Relaxed surfaces of Pd2PAs2Sb (Pca21)

Miller indices refer to the conventional cell with roughly a = 6.1 Å, b = 24.3 Å, c = 6.1 Å. A slab's termination, or an adsorbate's site, needn't be the most stable one. Unless it was free, the lattice is the bulk crystal's, which may come from another functional.

A (010) slab with S added as an adsorbate (As16P8Pd16SSb8), relaxed in RPBE with the first 40 atoms held:
49
Lattice="0 6.2407 0 -6.2422 0 0 0 0 36.9593" pbc="T T F"
Pd -0.539 0.075 6.485
Pd -3.66 3.045 6.485
P -4.554 0.819 6.617
P -1.433 2.301 6.617
As -5.933 3.963 6.716
As -2.812 5.398 6.716
P -4.569 0.858 8.827
P -1.447 2.262 8.827
Pd -2.326 0.014 9.288
Pd -5.447 3.107 9.288
As -2.988 3.826 9.872
As -6.109 5.535 9.872
As -3.037 0.772 11.631
As -6.158 2.348 11.631
Pd -5.366 0.051 12.283
Pd -2.245 3.069 12.283
Sb -4.628 3.861 13.169
Sb -1.507 5.5 13.169
Sb -4.632 0.72 14.843
Sb -1.511 2.401 14.843
Pd -5.33 3.179 15.708
Pd -2.209 6.182 15.708
As -3.009 3.888 16.466
As -6.13 5.473 16.466
As -3.009 0.768 17.994
As -6.13 2.352 17.994
Pd -5.33 0.059 18.752
Pd -2.209 3.061 18.752
Sb -4.632 3.84 19.617
Sb -1.511 5.521 19.617
Sb -4.628 0.741 21.29
Sb -1.507 2.38 21.29
Pd -5.366 3.172 22.176
Pd -2.245 6.189 22.176
As -3.037 3.892 22.829
As -6.158 5.469 22.829
As -2.988 0.706 24.587
As -6.109 2.414 24.587
Pd -2.326 3.134 25.171
Pd -5.447 6.227 25.171
P -4.61 3.975 25.614
P -1.453 5.425 25.678
As -3.015 2.353 27.645
P -4.775 3.972 27.8
P -1.696 5.461 27.881
Pd -3.953 6.236 27.933
Pd -0.778 3.275 28.127
As -0.025 0.926 28.4
S -5.183 0.387 30.185

A (010) slab with SH added as an adsorbate (As16HP8Pd16SSb8), relaxed in RPBE with the first 40 atoms held:
50
Lattice="0 6.2407 0 -6.2422 0 0 0 0 36.9593" pbc="T T F"
Pd -0.539 0.075 6.485
Pd -3.66 3.045 6.485
P -4.554 0.819 6.617
P -1.433 2.301 6.617
As -5.933 3.963 6.716
As -2.812 5.398 6.716
P -4.569 0.858 8.827
P -1.447 2.262 8.827
Pd -2.326 0.014 9.288
Pd -5.447 3.107 9.288
As -2.988 3.826 9.872
As -6.109 5.535 9.872
As -3.037 0.772 11.631
As -6.158 2.348 11.631
Pd -5.366 0.051 12.283
Pd -2.245 3.069 12.283
Sb -4.628 3.861 13.169
Sb -1.507 5.5 13.169
Sb -4.632 0.72 14.843
Sb -1.511 2.401 14.843
Pd -5.33 3.179 15.708
Pd -2.209 6.182 15.708
As -3.009 3.888 16.466
As -6.13 5.473 16.466
As -3.009 0.768 17.994
As -6.13 2.352 17.994
Pd -5.33 0.059 18.752
Pd -2.209 3.061 18.752
Sb -4.632 3.84 19.617
Sb -1.511 5.521 19.617
Sb -4.628 0.741 21.29
Sb -1.507 2.38 21.29
Pd -5.366 3.172 22.176
Pd -2.245 6.189 22.176
As -3.037 3.892 22.829
As -6.158 5.469 22.829
As -2.988 0.706 24.587
As -6.109 2.414 24.587
Pd -2.326 3.134 25.171
Pd -5.447 6.227 25.171
P -4.616 3.976 25.63
P -1.449 5.43 25.662
As -3.006 2.334 27.711
P -4.766 3.987 27.837
P -1.661 5.476 27.86
Pd -3.928 6.234 27.916
Pd -0.76 3.258 28.12
As -6.219 0.904 28.466
S -0.048 0.759 30.747
H -5.709 5.776 30.826
